Relaxed structures: P213 ZrOS(100) on Fm-3m MgS(100)

2 cells of ZrOS(100) on 5 of MgS(100), with [01-1] along [01-3]; the film is strained by +1.5% and +1.5% in the plane and −1.4% along its normal. The learned potential PET-MAD placed the film on the substrate, for up to three pairs of terminations. DFT then relaxed up to 6 Å on each side of the interface, with the rest of the substrate held and the rest of the film rigid, and the same atoms of each slab alone.

The interface (35 Mg, 28 O, 63 S and 28 Zr atoms), relaxed in r2SCAN+rVV10:
154
Lattice="3.6629 7.3259 0 -7.3259 3.6629 0 0 0 50.4" pbc="T T F"
S -1.833 1.828 7.086
S -5.496 5.491 7.086
S -1.833 5.491 7.086
S 1.83 5.491 7.086
S -1.833 9.153 7.086
Mg -3.666 3.662 7.27
Mg -0.003 3.662 7.27
Mg -3.666 7.325 7.27
Mg -0.003 7.325 7.27
Mg 3.66 7.325 7.27
Mg -1.832 1.831 9.698
Mg -5.495 5.494 9.698
Mg -1.832 5.494 9.698
Mg 1.831 5.494 9.698
Mg -1.832 9.156 9.698
S -3.664 3.66 9.777
S -0.001 3.66 9.777
S -3.664 7.323 9.777
S -0.001 7.323 9.777
S -3.664 10.986 9.777
Mg 0 0 12.341
S -1.832 1.831 12.341
Mg -3.663 3.663 12.341
Mg 0 3.663 12.341
S -5.494 5.494 12.341
S -1.832 5.494 12.341
S 1.831 5.494 12.341
Mg -3.663 7.326 12.341
Mg 0 7.326 12.341
S -1.832 9.157 12.341
S 0 0 14.931
Mg -1.832 1.831 14.931
S -3.663 3.663 14.931
S 0 3.663 14.931
Mg -5.494 5.494 14.931
Mg -1.832 5.494 14.931
Mg 1.831 5.494 14.931
S -3.663 7.326 14.931
S 0 7.326 14.931
Mg -1.832 9.157 14.931
Mg 0 0 17.522
S -1.832 1.831 17.522
Mg -3.663 3.663 17.522
Mg 0 3.663 17.522
S -5.494 5.494 17.522
S -1.832 5.494 17.522
S 1.831 5.494 17.522
Mg -3.663 7.326 17.522
Mg 0 7.326 17.522
S -1.832 9.157 17.522
S 0.003 3.658 20.034
S -0.01 0.034 20.149
Mg -1.915 1.816 20.133
Mg -5.466 5.49 20.076
Mg -1.8 5.469 20.118
Mg 1.839 5.576 20.144
S -3.621 7.344 20.076
S -0.005 7.318 20.126
Mg -1.797 9.117 20.126
S -3.708 3.61 20.167
Mg 0.174 3.8 22.432
Mg -3.527 7.177 22.528
S -5.485 5.637 22.587
Mg 0.065 0.23 22.659
S -1.898 5.22 22.699
S 1.991 5.512 22.807
Mg -3.96 3.704 22.883
S -1.792 1.993 23.033
S -2.021 9.153 23.071
Mg 0.737 7.453 24.438
O -3.8 3.995 25.013
Zr -1.863 3.787 25.074
Zr -3.743 9.218 25.18
S -6.797 4.33 25.391
S -1.196 6.236 25.516
O 1.732 6.181 25.573
S -4.436 7.141 26.271
S -2.653 1.726 26.397
O -0.248 3.501 26.356
O -2.091 9.025 26.41
Zr -4.755 3.448 26.783
Zr 0.745 5.222 27.009
Zr -0.286 1.848 27.667
Zr -2.107 7.379 27.714
S -2.696 4.7 28.145
O -5.689 4.792 28.097
O -0.195 6.62 28.23
S 2.824 6.534 28.273
O -1.662 1.92 29.246
S 0.674 3.722 29.203
O -3.518 7.38 29.245
S -1.168 9.284 29.174
Zr -4.609 5.646 29.68
Zr 0.901 7.522 29.725
Zr -1.752 3.563 30.508
Zr -3.583 9.058 30.508
O -3.663 4.3 30.981
S -6.646 4.366 31.042
O 1.832 6.131 30.981
S -1.151 6.197 31.042
S -2.692 1.653 31.985
O -0.341 3.495 32.048
S -4.523 7.148 31.985
O -2.172 8.989 32.048
Zr -4.75 3.399 32.52
Zr 0.744 5.231 32.52
Zr -0.272 1.841 33.323
Zr -2.104 7.336 33.323
O -5.685 4.763 33.795
O -0.191 6.595 33.795
S -2.703 4.702 33.854
S 2.791 6.534 33.854
S 0.669 3.748 34.801
S -1.162 9.242 34.801
O -1.682 1.911 34.862
O -3.514 7.405 34.862
Zr -4.597 5.663 35.334
Zr 0.897 7.495 35.334
Zr -1.752 3.563 36.137
Zr -3.583 9.058 36.137
O -3.663 4.3 36.61
O 1.832 6.131 36.61
S -6.646 4.366 36.671
S -1.151 6.197 36.671
S -2.692 1.653 37.614
S -4.523 7.148 37.614
O -0.341 3.495 37.677
O -2.172 8.989 37.677
Zr -4.75 3.399 38.149
Zr 0.744 5.231 38.149
Zr -0.292 1.793 38.929
Zr -2.123 7.287 38.929
S -2.714 4.683 39.426
O -5.694 4.785 39.388
S 2.78 6.514 39.426
O -0.199 6.616 39.388
O -1.692 1.861 40.442
O -3.523 7.356 40.442
S 0.678 3.785 40.518
S -1.154 9.28 40.518
Zr -4.602 5.623 40.978
Zr 0.892 7.455 40.978
Zr -1.797 3.487 41.717
Zr -3.629 8.982 41.717
O -3.564 4.344 42.222
O 1.93 6.175 42.222
S -6.565 4.348 42.252
S -1.07 6.179 42.252
Zr -4.764 2.873 43.07
Zr 0.731 4.704 43.07
S -2.738 1.507 43.246
S -4.57 7.002 43.246
O -0.667 3.44 43.334
O -2.499 8.935 43.334

The strained slab of P213 ZrOS(100) alone (28 O, 28 S and 28 Zr atoms), relaxed in r2SCAN+rVV10:
84
Lattice="3.6629 7.3259 0 -7.3259 3.6629 0 0 0 32" pbc="T T F"
O -3.942 4.171 7.001
O 1.552 6.002 7.001
S -6.772 4.439 7.085
S -1.278 6.27 7.085
Zr -2.073 3.966 7.253
Zr -3.905 9.461 7.253
S -2.637 1.706 8.071
O -0.238 3.51 8.113
S -4.468 7.2 8.07
O -2.069 9.005 8.113
Zr -4.826 3.428 8.597
Zr 0.668 5.259 8.597
Zr -0.301 1.866 9.346
Zr -2.132 7.361 9.346
S -2.668 4.678 9.813
S 2.826 6.51 9.813
O -5.722 4.794 9.884
O -0.227 6.625 9.884
O -1.675 1.886 10.946
S 0.652 3.755 10.898
O -3.506 7.38 10.946
S -1.18 9.249 10.898
Zr -4.639 5.688 11.383
Zr 0.855 7.519 11.383
Zr -1.749 3.562 12.18
Zr -3.58 9.056 12.18
O -3.66 4.299 12.653
S -6.643 4.365 12.714
O 1.834 6.13 12.653
S -1.149 6.196 12.714
S -2.689 1.652 13.656
O -0.338 3.493 13.719
S -4.521 7.147 13.656
O -2.17 8.988 13.719
Zr -4.747 3.398 14.192
Zr 0.747 5.23 14.192
Zr -0.27 1.84 14.995
Zr -2.101 7.334 14.995
S -2.7 4.701 15.526
O -5.683 4.762 15.466
S 2.794 6.533 15.526
O -0.188 6.593 15.466
O -1.68 1.909 16.533
S 0.672 3.746 16.472
O -3.511 7.404 16.533
S -1.16 9.241 16.472
Zr -4.595 5.662 17.005
Zr 0.9 7.494 17.005
Zr -1.749 3.562 17.809
Zr -3.58 9.056 17.809
O -3.66 4.299 18.282
S -6.643 4.365 18.343
O 1.834 6.13 18.282
S -1.149 6.196 18.343
S -2.689 1.652 19.285
O -0.338 3.493 19.348
S -4.521 7.147 19.285
O -2.17 8.988 19.348
Zr -4.747 3.398 19.821
Zr 0.747 5.23 19.821
Zr -0.289 1.792 20.601
Zr -2.121 7.286 20.601
S -2.712 4.682 21.098
O -5.691 4.784 21.059
S 2.783 6.513 21.098
O -0.197 6.615 21.059
O -1.689 1.86 22.113
O -3.521 7.355 22.113
S 0.68 3.784 22.189
S -1.151 9.278 22.189
Zr -4.6 5.622 22.65
Zr 0.895 7.454 22.65
Zr -1.795 3.486 23.388
Zr -3.626 8.98 23.388
S -6.562 4.346 23.924
O -3.562 4.343 23.894
S -1.068 6.178 23.924
O 1.933 6.174 23.894
Zr -4.761 2.871 24.741
Zr 0.733 4.703 24.741
S -2.736 1.506 24.918
S -4.567 7 24.918
O -0.665 3.439 25.006
O -2.496 8.933 25.006

The interface (35 Mg, 28 O, 63 S and 28 Zr atoms), relaxed in r2SCAN+rVV10:
154
Lattice="3.6629 7.3259 0 -7.3259 3.6629 0 0 0 51.2" pbc="T T F"
S -1.833 1.828 6.696
S -5.496 5.491 6.696
S -1.833 5.491 6.696
S 1.83 5.491 6.696
S -1.833 9.153 6.696
Mg -3.666 3.662 6.88
Mg -0.003 3.662 6.88
Mg -3.666 7.325 6.88
Mg -0.003 7.325 6.88
Mg 3.66 7.325 6.88
Mg -1.832 1.831 9.308
Mg -5.495 5.494 9.308
Mg -1.832 5.494 9.308
Mg 1.831 5.494 9.308
Mg -1.832 9.156 9.308
S -3.664 3.66 9.387
S -0.001 3.66 9.387
S -3.664 7.323 9.387
S -0.001 7.323 9.387
S -3.664 10.986 9.387
Mg 0 0 11.951
S -1.832 1.831 11.951
Mg -3.663 3.663 11.951
Mg 0 3.663 11.951
S -5.494 5.494 11.951
S -1.832 5.494 11.951
S 1.831 5.494 11.951
Mg -3.663 7.326 11.951
Mg 0 7.326 11.951
S -1.832 9.157 11.951
S 0 0 14.541
Mg -1.832 1.831 14.541
S -3.663 3.663 14.541
S 0 3.663 14.541
Mg -5.494 5.494 14.541
Mg -1.832 5.494 14.541
Mg 1.831 5.494 14.541
S -3.663 7.326 14.541
S 0 7.326 14.541
Mg -1.832 9.157 14.541
Mg 0 0 17.132
S -1.832 1.831 17.132
Mg -3.663 3.663 17.132
Mg 0 3.663 17.132
S -5.494 5.494 17.132
S -1.832 5.494 17.132
S 1.831 5.494 17.132
Mg -3.663 7.326 17.132
Mg 0 7.326 17.132
S -1.832 9.157 17.132
Mg -5.502 5.51 19.611
S 0.022 3.654 19.716
Mg -1.868 5.515 19.72
S -3.673 7.298 19.733
S -0.01 7.352 19.695
Mg -1.892 9.145 19.727
Mg -1.791 1.808 19.762
S -7.266 3.683 19.794
S -3.738 3.663 19.764
Mg 1.913 5.487 19.764
Mg -0.102 3.781 22.231
S -1.889 5.53 22.221
Mg 0.054 7.298 22.16
S -1.832 1.837 22.287
Mg -3.547 3.629 22.265
S 1.899 5.399 22.272
S -1.837 9.252 22.659
Mg 3.42 7.294 22.821
Mg -3.567 7.367 22.858
S -5.771 5.759 23.101
S 0.146 6.806 24.539
S -3.775 3.798 24.704
O -2.852 7.351 24.824
O 3.32 7.438 24.949
Zr -1.259 8.596 25.275
Zr -6.144 5.014 25.482
Zr -2.953 5.776 26.099
Zr 1.864 7.138 26.396
O -4.828 6.286 26.581
O 0.432 8.585 26.717
S 0.414 4.941 26.782
S -5.35 3.205 26.998
S -0.433 1.687 27.6
O -2.431 4.338 27.724
O 2.962 5.955 27.766
S -2.172 7.37 27.779
Zr -5.034 7.713 28.218
Zr -3.199 2.503 28.309
Zr -1.047 5.191 29.042
Zr -3.023 10.617 29.104
O 0.669 4.088 29.553
S -4.832 5.392 29.606
S 0.694 7.277 29.569
O -1.184 9.63 29.587
S -2.049 3.289 30.547
S -3.88 8.784 30.547
O -0.154 0.78 30.61
O -1.986 6.275 30.61
Zr 0.583 2.69 31.083
Zr -1.248 8.185 31.083
Zr -3.35 5.338 31.886
Zr 2.144 7.169 31.886
S -5.097 3.279 32.417
S 0.398 5.11 32.417
O -5.09 6.424 32.357
O 0.404 8.255 32.357
S -0.558 1.74 33.363
O -2.449 4.252 33.424
S -2.39 7.235 33.363
O -4.28 9.746 33.424
Zr -3.192 2.34 33.896
Zr -5.023 7.834 33.896
Zr -6.579 3.356 34.7
Zr -1.085 5.188 34.7
O 0.651 4.101 35.173
S -4.832 5.417 35.234
S 0.662 7.248 35.234
O -1.18 9.595 35.173
O -0.154 0.78 36.239
S -2.049 3.289 36.176
O -1.986 6.275 36.239
S -3.88 8.784 36.176
Zr 0.583 2.69 36.712
Zr -1.248 8.185 36.712
Zr -3.35 5.338 37.515
Zr 2.144 7.169 37.515
S -5.097 3.279 38.046
S 0.398 5.11 38.046
O -5.09 6.424 37.986
O 0.404 8.255 37.986
S -0.566 1.767 38.962
S -2.398 7.262 38.962
O -2.45 4.222 39.068
O -4.281 9.717 39.068
Zr -3.208 2.324 39.553
Zr -5.04 7.819 39.553
Zr -6.534 3.303 40.275
Zr -1.04 5.134 40.275
S -4.803 5.431 40.748
S 0.691 7.262 40.748
O 0.693 4.166 40.935
O -1.139 9.66 40.935
O -0.116 0.834 41.654
O -1.947 6.329 41.654
S -2.034 3.388 42.025
S -3.865 8.882 42.025
Zr 0.661 2.575 42.373
Zr -1.17 8.069 42.373
Zr -3.325 5.603 42.979
Zr 2.169 7.435 42.979
O -5.108 6.194 43.531
O 0.386 8.025 43.531
S -0.374 1.504 44.529
S -2.206 6.998 44.529

The strained slab of P213 ZrOS(100) alone (28 O, 28 S and 28 Zr atoms), relaxed in r2SCAN+rVV10:
84
Lattice="3.6629 7.3259 0 -7.3259 3.6629 0 0 0 33.6" pbc="T T F"
S -4.495 4.88 6.561
S 0.586 7.794 6.669
O -2.349 6.836 7.507
O -0.271 0.146 7.623
Zr -6.316 5.193 8.033
Zr -1.21 8.28 8.113
Zr -3.207 5.569 8.71
Zr 1.865 7.186 8.854
S 0.336 5.097 9.199
O -4.984 6.409 9.217
S -5.181 3.315 9.339
O 0.298 8.374 9.507
S -0.561 1.705 10.224
O -2.411 4.275 10.22
O -4.316 9.661 10.252
S -2.357 7.3 10.398
Zr -5.072 7.802 10.752
Zr -3.191 2.471 10.913
Zr -1.087 5.221 11.565
Zr -3.014 10.647 11.585
O 0.62 4.103 12.05
S -4.863 5.404 12.131
O -1.214 9.635 12.091
S 0.664 7.254 12.168
O -0.171 0.785 13.143
S -2.065 3.294 13.08
O -2.002 6.279 13.143
S -3.896 8.789 13.08
Zr 0.567 2.695 13.616
Zr -1.265 8.189 13.616
Zr -3.366 5.342 14.419
Zr 2.128 7.174 14.419
S -5.113 3.283 14.95
S 0.381 5.115 14.95
O -5.107 6.428 14.89
O 0.388 8.26 14.89
S -0.575 1.745 15.896
S -2.406 7.239 15.896
O -2.465 4.256 15.957
O 3.03 6.088 15.957
Zr -3.208 2.344 16.429
Zr -5.039 7.838 16.429
Zr -6.595 3.361 17.233
Zr -1.101 5.192 17.233
O 0.635 4.105 17.706
O -1.196 9.6 17.706
S -4.848 5.421 17.767
S 0.646 7.253 17.767
S -2.065 3.294 18.709
S -3.896 8.789 18.709
O -0.171 0.785 18.772
O -2.002 6.279 18.772
Zr 0.567 2.695 19.245
Zr -1.265 8.189 19.245
Zr -3.366 5.342 20.048
Zr 2.128 7.174 20.048
O -5.107 6.428 20.519
O 0.388 8.26 20.519
S -5.113 3.283 20.579
S 0.381 5.115 20.579
S -0.582 1.772 21.495
S -2.414 7.267 21.495
O -2.466 4.227 21.601
O 3.028 6.058 21.601
Zr -3.224 2.329 22.086
Zr -5.056 7.823 22.086
Zr -6.551 3.308 22.808
Zr -1.056 5.139 22.808
S -4.819 5.435 23.281
S 0.675 7.267 23.281
O 0.677 4.17 23.468
O -1.155 9.665 23.468
O -0.132 0.839 24.188
O -1.963 6.333 24.188
S -2.05 3.392 24.558
S -3.882 8.887 24.558
Zr 0.645 2.579 24.906
Zr -1.187 8.074 24.906
Zr -3.341 5.608 25.512
Zr 2.153 7.439 25.512
O -5.124 6.198 26.064
O 0.37 8.03 26.064
S -0.391 1.508 27.062
S -2.222 7.003 27.062

The interface (35 Mg, 28 O, 63 S and 28 Zr atoms), relaxed in r2SCAN+rVV10:
154
Lattice="3.6629 7.3259 0 -7.3259 3.6629 0 0 0 50.4" pbc="T T F"
S -1.833 1.828 6.986
S -5.496 5.491 6.986
S -1.833 5.491 6.986
S 1.83 5.491 6.986
S -1.833 9.153 6.986
Mg -3.666 3.662 7.169
Mg -0.003 3.662 7.169
Mg -3.666 7.325 7.169
Mg -0.003 7.325 7.169
Mg 3.66 7.325 7.169
Mg -1.832 1.831 9.597
Mg -5.495 5.494 9.597
Mg -1.832 5.494 9.597
Mg 1.831 5.494 9.597
Mg -1.832 9.156 9.597
S -3.664 3.66 9.677
S -0.001 3.66 9.677
S -3.664 7.323 9.677
S -0.001 7.323 9.677
S -3.664 10.986 9.677
Mg 0 0 12.241
S -1.832 1.831 12.241
Mg -3.663 3.663 12.241
Mg 0 3.663 12.241
S -5.494 5.494 12.241
S -1.832 5.494 12.241
S 1.831 5.494 12.241
Mg -3.663 7.326 12.241
Mg 0 7.326 12.241
S -1.832 9.157 12.241
S 0 0 14.831
Mg -1.832 1.831 14.831
S -3.663 3.663 14.831
S 0 3.663 14.831
Mg -5.494 5.494 14.831
Mg -1.832 5.494 14.831
Mg 1.831 5.494 14.831
S -3.663 7.326 14.831
S 0 7.326 14.831
Mg -1.832 9.157 14.831
Mg 0 0 17.421
S -1.832 1.831 17.421
Mg -3.663 3.663 17.421
Mg 0 3.663 17.421
S -5.494 5.494 17.421
S -1.832 5.494 17.421
S 1.831 5.494 17.421
Mg -3.663 7.326 17.421
Mg 0 7.326 17.421
S -1.832 9.157 17.421
S -0.004 7.34 19.875
Mg -1.74 1.83 20.011
S -3.645 3.676 20.049
Mg -5.522 5.455 20.026
Mg 1.823 5.533 20.001
Mg -1.882 9.16 19.995
S -3.644 10.966 20.001
S 0.041 3.693 20.095
Mg -1.851 5.521 20.08
S -3.764 7.313 20.087
Mg -0.033 7.489 22.267
S -1.661 1.736 22.516
S -1.845 9.073 22.492
Mg -3.485 3.542 22.585
S -1.852 5.645 22.663
Mg -3.731 7.334 22.714
Mg -0.136 3.742 22.754
S 1.62 5.73 22.769
S -5.459 5.388 22.96
Mg -3.563 10.819 23.024
O -0.298 4.147 24.769
O -2.701 10.338 24.941
S -3.186 2.925 24.992
S -4.703 7.945 25.187
Zr -5.067 4.442 25.42
Zr 0.48 5.903 25.354
Zr -2.505 8.602 26.11
Zr -0.806 2.845 26.214
O -0.63 7.569 26.229
O -6.21 5.765 26.531
S 2.296 7.579 26.5
S -3.012 5.787 26.639
S 0.24 4.81 27.605
O -2.123 2.947 27.747
S -5.22 3.032 27.677
O -3.805 8.566 27.762
Zr -4.977 6.823 27.953
Zr 0.389 8.529 27.979
Zr -2.26 4.683 28.937
Zr -4.036 10.213 28.936
O -4.135 5.449 29.339
O 1.346 7.249 29.306
S 0.239 1.825 29.415
S -1.587 7.302 29.396
S -3.15 2.771 30.364
O -0.799 4.612 30.427
S -4.981 8.265 30.364
O -2.63 10.107 30.427
Zr -5.208 4.517 30.899
Zr 0.286 6.348 30.899
Zr -0.73 2.958 31.702
Zr -2.562 8.453 31.702
S -3.161 5.82 32.233
O -6.143 5.881 32.174
O -0.649 7.712 32.174
S 2.333 7.652 32.233
S -5.283 3.034 33.18
O -2.14 3.028 33.241
S 0.211 4.865 33.18
O -3.972 8.522 33.241
Zr -5.055 6.781 33.713
Zr 0.439 8.612 33.713
Zr -2.209 4.681 34.516
Zr -4.041 10.175 34.516
O -4.121 5.418 34.989
O 1.374 7.249 34.989
S 0.222 1.82 35.05
S -1.609 7.315 35.05
S -3.15 2.771 35.993
S -4.981 8.265 35.993
O -0.799 4.612 36.056
O -2.63 10.107 36.056
Zr -5.208 4.517 36.528
Zr 0.286 6.348 36.528
Zr -0.73 2.958 37.331
Zr -2.562 8.453 37.331
O -6.143 5.881 37.803
O -0.649 7.712 37.803
S -3.161 5.82 37.862
S 2.333 7.652 37.862
S -5.305 3.012 38.831
S 0.19 4.843 38.831
O -2.137 3.054 38.904
O -3.968 8.548 38.904
Zr -5.038 6.814 39.289
Zr 0.457 8.646 39.289
Zr -2.213 4.646 40.273
Zr -4.045 10.14 40.273
S 0.201 1.732 40.524
O -4.178 5.385 40.523
S -1.631 7.227 40.524
O 1.316 7.216 40.523
S -3.243 2.717 41.648
S 2.252 4.548 41.648
O -0.778 4.518 41.87
O -2.61 10.012 41.87
Zr -5.212 4.565 42.119
Zr 0.283 6.397 42.119
Zr -0.756 2.495 42.656
Zr -2.587 7.99 42.656
O 0.962 1.998 43.35
O -0.869 7.492 43.35
S -3.352 5.723 43.45
S 2.142 7.555 43.45

The strained slab of P213 ZrOS(100) alone (28 O, 28 S and 28 Zr atoms), relaxed in r2SCAN+rVV10:
84
Lattice="3.6629 7.3259 0 -7.3259 3.6629 0 0 0 32" pbc="T T F"
S -2.978 2.797 6.712
S -4.81 8.291 6.712
O -0.5 4.538 6.753
O -2.331 10.031 6.753
Zr -4.943 4.159 7.422
Zr 0.552 5.991 7.423
Zr -0.777 2.999 8.002
Zr -2.608 8.492 8.002
O -6.124 5.792 8.244
O -0.629 7.623 8.244
S -3.069 5.82 8.462
S 2.425 7.651 8.462
S -5.233 2.98 9.581
O -2.092 3.025 9.597
S 0.262 4.812 9.581
O -3.923 8.519 9.597
Zr -5.053 6.749 9.839
Zr 0.442 8.581 9.839
Zr -2.252 4.695 10.816
Zr 3.243 6.526 10.816
O -4.154 5.427 11.204
O 1.34 7.259 11.204
S 0.233 1.812 11.283
S -1.599 7.306 11.283
S -3.164 2.767 12.247
S -4.995 8.261 12.247
O -0.813 4.608 12.31
O -2.644 10.102 12.31
Zr -5.222 4.512 12.782
Zr 0.272 6.344 12.782
Zr -0.744 2.954 13.585
Zr -2.576 8.449 13.585
S -3.175 5.816 14.116
O -6.157 5.876 14.057
S 2.32 7.647 14.116
O -0.663 7.708 14.057
S -5.297 3.029 15.063
O -2.154 3.024 15.124
S 0.197 4.861 15.063
O -3.986 8.518 15.124
Zr -5.069 6.776 15.596
Zr 0.425 8.608 15.596
Zr -2.223 4.676 16.399
Zr -4.055 10.171 16.399
S 0.208 1.816 16.933
O -4.135 5.413 16.872
O 1.36 7.245 16.872
S -1.623 7.311 16.933
S -3.164 2.767 17.876
O -0.813 4.608 17.939
S -4.995 8.261 17.876
O -2.644 10.102 17.939
Zr -5.222 4.512 18.411
Zr 0.272 6.344 18.411
Zr -0.744 2.954 19.214
Zr -2.576 8.449 19.214
S -3.175 5.816 19.745
O -6.157 5.876 19.686
S 2.32 7.647 19.745
O -0.663 7.708 19.686
S -5.319 3.008 20.714
S 0.176 4.839 20.714
O -2.151 3.05 20.788
O -3.982 8.544 20.788
Zr -5.052 6.81 21.172
Zr 0.443 8.641 21.172
Zr -2.227 4.641 22.157
Zr -4.059 10.136 22.157
S 0.187 1.728 22.407
O -4.192 5.38 22.406
S -1.645 7.223 22.407
O 1.302 7.212 22.406
S -3.256 2.713 23.531
S 2.238 4.544 23.531
O -0.792 4.514 23.753
O -2.624 10.008 23.753
Zr -5.226 4.561 24.003
Zr 0.269 6.393 24.003
Zr -0.77 2.491 24.539
Zr -2.601 7.985 24.539
O 0.948 1.993 25.233
O -0.883 7.488 25.233
S -3.366 5.719 25.333
S 2.128 7.551 25.333
